Relaxed structures from a DFT study of the reaction O-WF5* + H → O-WF4* + HF (ligand's removal by a hydrogen atom; following O-H* + WF6 → O-WF5* + HF; the grafted W is bonded to one O of the surface) on α-cristobalite SiO2(101) with 4.9 single silanols per nm²

They can include metastable forms, forms that only their symmetry keeps from distorting, and reference structures, such as a clean host or a free molecule. Many lattices were held, and may come from another functional. Learned potentials proposed many of the starting structures, and made any amorphous part.

A slab (4 F, 15 H, 64 O, 32 Si and 1 W atoms, net moment 1 μB), relaxed in r2SCAN+rVV10 with the first 40 atoms held:
116
Lattice="12.8567 0 0 -2.0524 12.6918 0 0 0 27.5" pbc="T T F"
H 7.08 2.814 6
H 3.353 5.987 6
H -0.375 9.16 6
H 8.755 12.333 6
H 1.73 0.184 6.474
H 10.859 3.357 6.474
H 7.132 6.53 6.474
H 3.405 9.703 6.474
O 5.86 1.102 7.332
O 2.133 4.275 7.332
O 11.262 7.448 7.332
O 7.535 10.621 7.332
Si 6.589 2.542 7.355
Si 2.862 5.715 7.355
Si -0.866 8.888 7.355
Si 8.264 12.061 7.355
Si 2.254 0.294 7.843
O 9.266 0.518 7.774
Si 11.383 3.467 7.843
O 5.539 3.691 7.774
Si 7.656 6.64 7.843
O 1.812 6.864 7.774
Si 3.929 9.813 7.843
O 10.942 10.037 7.774
O 0 2.816 7.898
O 9.129 5.989 7.898
O 5.402 9.162 7.898
O 1.675 12.335 7.898
Si 5.232 0.017 8.345
O 2.383 1.84 8.29
Si 1.505 3.19 8.345
O 11.512 5.013 8.29
Si 10.634 6.363 8.345
O 7.785 8.186 8.29
Si 6.907 9.536 8.345
O 4.058 11.358 8.29
O 7.806 2.577 8.414
O 4.078 5.75 8.414
O 0.351 8.923 8.414
O 9.48 12.096 8.414
Si 9.106 1.717 8.855
O 10.407 2.675 8.865
Si 5.377 4.894 8.856
O 6.681 5.848 8.866
Si 1.654 8.065 8.857
O 2.954 9.024 8.864
Si 10.775 11.239 8.851
O -0.774 12.188 8.865
O 5.267 0.629 9.843
O 1.525 3.834 9.823
O 10.611 7.002 9.831
O 6.978 10.192 9.801
O 8.917 1.129 10.349
O 10.527 10.67 10.34
O 5.167 4.364 10.37
O 1.511 7.489 10.364
O 0.042 2.204 11.246
O 5.458 8.563 11.206
Si 6.264 9.977 11.212
Si 4.577 0.42 11.286
Si 0.847 3.611 11.268
O 9.195 5.362 11.313
Si 9.97 6.783 11.297
O 1.627 11.769 11.252
O 5.229 11.19 11.438
O 3.65 1.699 11.605
O -0.144 4.841 11.596
O 8.948 7.99 11.652
Si 9.381 1.349 11.888
Si 5.645 4.572 11.906
Si 1.919 7.765 11.911
Si 11.025 10.893 11.864
O -0.38 10.227 12.047
O 10.856 0.755 12.148
O 7.103 3.941 12.13
O 2.016 9.342 12.222
O -1.668 12.46 12.22
O 9.466 2.914 12.25
O 5.77 6.152 12.281
O 3.408 7.215 12.26
Si 4.966 7.537 12.35
O 5.717 0.329 12.447
Si 12.405 1.142 12.377
O 2.008 3.618 12.395
Si 8.651 4.299 12.42
O 11.159 6.824 12.389
O 7.398 10.015 12.352
Si 1.134 10.688 12.36
Si 5.037 12.206 12.679
O 8.324 0.539 12.821
Si 3.345 2.787 12.766
Si -0.386 5.954 12.755
O 0.879 6.963 12.845
Si 8.713 9.149 12.759
O 9.973 10.153 12.847
O 4.58 3.83 12.87
O -0.214 1.804 13.845
O 5.403 8.289 13.803
O 1.31 11.378 13.816
O 8.791 4.896 13.912
H 6.347 8.098 14.018
O 4.921 11.233 13.998
H 0.689 1.752 14.191
O 2.995 2.039 14.166
O -0.725 5.236 14.17
O 8.357 8.412 14.165
H 3.409 1.187 14.348
H -0.365 4.36 14.343
H 9.669 5.109 14.253
H 1.759 10.821 14.475
H 8.118 8.996 14.905
F 2.94 9.601 15.001
W 4.826 9.879 15.276
F 6.72 9.996 15.608
F 4.802 8.37 16.337
F 4.399 11.022 16.674

A slab (4 F, 15 H, 64 O, 32 Si and 1 W atoms, net moment 1 μB), relaxed in r2SCAN+rVV10 with the first 40 atoms held:
116
Lattice="12.8567 0 0 -2.0524 12.6918 0 0 0 27.5" pbc="T T F"
H 7.08 2.814 6
H 3.353 5.987 6
H -0.375 9.16 6
H 8.755 12.333 6
H 1.73 0.184 6.474
H 10.859 3.357 6.474
H 7.132 6.53 6.474
H 3.405 9.703 6.474
O 5.86 1.102 7.332
O 2.133 4.275 7.332
O 11.262 7.448 7.332
O 7.535 10.621 7.332
Si 6.589 2.542 7.355
Si 2.862 5.715 7.355
Si -0.866 8.888 7.355
Si 8.264 12.061 7.355
Si 2.254 0.294 7.843
O 9.266 0.518 7.774
Si 11.383 3.467 7.843
O 5.539 3.691 7.774
Si 7.656 6.64 7.843
O 1.812 6.864 7.774
Si 3.929 9.813 7.843
O 10.942 10.037 7.774
O 0 2.816 7.898
O 9.129 5.989 7.898
O 5.402 9.162 7.898
O 1.675 12.335 7.898
Si 5.232 0.017 8.345
O 2.383 1.84 8.29
Si 1.505 3.19 8.345
O 11.512 5.013 8.29
Si 10.634 6.363 8.345
O 7.785 8.186 8.29
Si 6.907 9.536 8.345
O 4.058 11.358 8.29
O 7.806 2.577 8.414
O 4.078 5.75 8.414
O 0.351 8.923 8.414
O 9.48 12.096 8.414
Si 1.651 8.064 8.849
Si 9.106 1.719 8.861
O 10.41 2.673 8.867
Si 5.379 4.891 8.854
O 6.679 5.85 8.865
O 2.95 9.025 8.868
Si 10.784 11.239 8.853
O -0.771 12.196 8.868
O 5.208 0.693 9.803
O 1.525 3.838 9.821
O 10.66 7.014 9.819
O 6.901 10.183 9.827
O 5.194 4.302 10.346
O 1.449 7.478 10.341
O 8.928 1.155 10.371
O 10.627 10.659 10.357
O 9.209 5.352 11.235
Si 4.581 0.506 11.268
O 0.085 2.184 11.255
Si 0.856 3.61 11.267
Si 9.987 6.774 11.262
O 5.462 8.55 11.289
Si 6.26 9.955 11.291
O 1.799 11.744 11.332
O 3.544 1.681 11.625
O -0.168 4.817 11.59
O 8.972 7.985 11.589
O 5.245 11.173 11.64
Si 9.417 1.374 11.907
Si 5.681 4.54 11.876
Si 1.953 7.673 11.867
Si 11.079 10.882 11.896
O 7.15 3.918 12.124
O 3.417 7.05 12.087
O 10.887 0.763 12.158
O 5.819 6.111 12.209
O 2.092 9.256 12.206
O -0.289 10.295 12.19
O 5.812 0.585 12.304
O 9.527 2.939 12.28
O -1.652 12.447 12.266
Si 12.435 1.143 12.398
O 2.007 3.657 12.399
Si 8.689 4.318 12.379
O 11.15 6.807 12.388
Si 4.951 7.461 12.388
O 7.447 9.984 12.387
Si 1.274 10.619 12.354
Si -0.39 5.938 12.745
Si 5.012 12.353 12.716
Si 3.334 2.813 12.785
O 4.623 3.787 12.839
O 0.888 6.931 12.829
Si 8.752 9.097 12.752
O 10.037 10.088 12.838
O 8.377 0.579 12.871
O 8.903 5.023 13.832
O -0.177 1.804 13.863
O 5.077 8.064 13.877
O 1.596 11.217 13.89
O 4.529 11.665 14.13
H 0.737 1.803 14.187
O 2.979 2.133 14.206
H 9.797 4.961 14.199
O -0.749 5.232 14.165
O 8.427 8.375 14.167
H 8.713 7.46 14.285
H 5.952 8.185 14.265
H -0.293 4.417 14.401
H 0.823 11.327 14.463
H 3.696 1.682 14.698
F 5.001 0.798 15.282
W 3.248 11.569 15.466
F 3.288 9.716 15.76
F 1.602 11.605 16.353
F 4.341 11.871 16.926

A slab (4 F, 15 H, 64 O, 32 Si and 1 W atoms, net moment 1 μB), relaxed in r2SCAN+rVV10 with the first 40 atoms held:
116
Lattice="12.8567 0 0 -2.0524 12.6918 0 0 0 27.5" pbc="T T F"
H 7.08 2.814 6
H 3.353 5.987 6
H -0.375 9.16 6
H 8.755 12.333 6
H 1.73 0.184 6.474
H 10.859 3.357 6.474
H 7.132 6.53 6.474
H 3.405 9.703 6.474
O 5.86 1.102 7.332
O 2.133 4.275 7.332
O 11.262 7.448 7.332
O 7.535 10.621 7.332
Si 6.589 2.542 7.355
Si 2.862 5.715 7.355
Si -0.866 8.888 7.355
Si 8.264 12.061 7.355
Si 2.254 0.294 7.843
O 9.266 0.518 7.774
Si 11.383 3.467 7.843
O 5.539 3.691 7.774
Si 7.656 6.64 7.843
O 1.812 6.864 7.774
Si 3.929 9.813 7.843
O 10.942 10.037 7.774
O 0 2.816 7.898
O 9.129 5.989 7.898
O 5.402 9.162 7.898
O 1.675 12.335 7.898
Si 5.232 0.017 8.345
O 2.383 1.84 8.29
Si 1.505 3.19 8.345
O 11.512 5.013 8.29
Si 10.634 6.363 8.345
O 7.785 8.186 8.29
Si 6.907 9.536 8.345
O 4.058 11.358 8.29
O 7.806 2.577 8.414
O 4.078 5.75 8.414
O 0.351 8.923 8.414
O 9.48 12.096 8.414
Si 1.65 8.063 8.848
Si 9.107 1.719 8.86
O 10.41 2.674 8.867
Si 5.379 4.892 8.854
O 6.68 5.85 8.865
O 2.95 9.024 8.869
Si 10.784 11.239 8.853
O -0.771 12.196 8.868
O 5.207 0.69 9.805
O 1.528 3.84 9.82
O 10.661 7.014 9.819
O 6.905 10.184 9.827
O 5.196 4.303 10.346
O 1.437 7.476 10.336
O 8.931 1.153 10.37
O 10.633 10.656 10.356
O 9.213 5.351 11.234
Si 4.586 0.504 11.272
O 0.093 2.181 11.252
Si 0.86 3.609 11.266
Si 9.99 6.772 11.262
O 5.469 8.547 11.286
Si 6.265 9.952 11.291
O 1.809 11.74 11.346
O 3.549 1.678 11.628
O -0.167 4.813 11.588
O 8.975 7.983 11.592
O 5.251 11.17 11.642
Si 9.425 1.373 11.904
Si 5.684 4.54 11.876
Si 1.953 7.664 11.859
Si 11.087 10.879 11.895
O 7.153 3.918 12.122
O 3.417 7.037 12.056
O 10.895 0.763 12.154
O 5.822 6.11 12.212
O 2.097 9.245 12.202
O -0.282 10.289 12.193
O 5.821 0.585 12.304
O 9.532 2.938 12.277
O -1.643 12.444 12.261
Si 12.444 1.14 12.395
O 2.012 3.657 12.397
Si 8.692 4.316 12.378
O 11.154 6.805 12.386
Si 4.945 7.457 12.378
O 7.452 9.98 12.389
Si 1.282 10.61 12.36
Si -0.388 5.933 12.743
Si 5.02 12.353 12.714
Si 3.338 2.813 12.786
O 4.628 3.785 12.839
O 0.893 6.923 12.828
Si 8.758 9.096 12.754
O 10.042 10.088 12.836
O 8.386 0.577 12.87
O 8.906 5.019 13.832
O -0.167 1.8 13.86
O 5.033 8.064 13.868
O 1.605 11.195 13.9
O 4.54 11.668 14.131
H 0.748 1.799 14.183
O 2.979 2.135 14.207
H 9.8 4.956 14.199
O -0.748 5.228 14.163
O 8.445 8.378 14.173
H 8.716 7.459 14.285
H 5.893 8.212 14.277
H -0.283 4.42 14.406
H 0.84 11.248 14.492
H 3.693 1.678 14.698
F 4.996 0.795 15.288
W 3.264 11.569 15.47
F 3.343 9.716 15.763
F 1.62 11.578 16.361
F 4.352 11.885 16.93
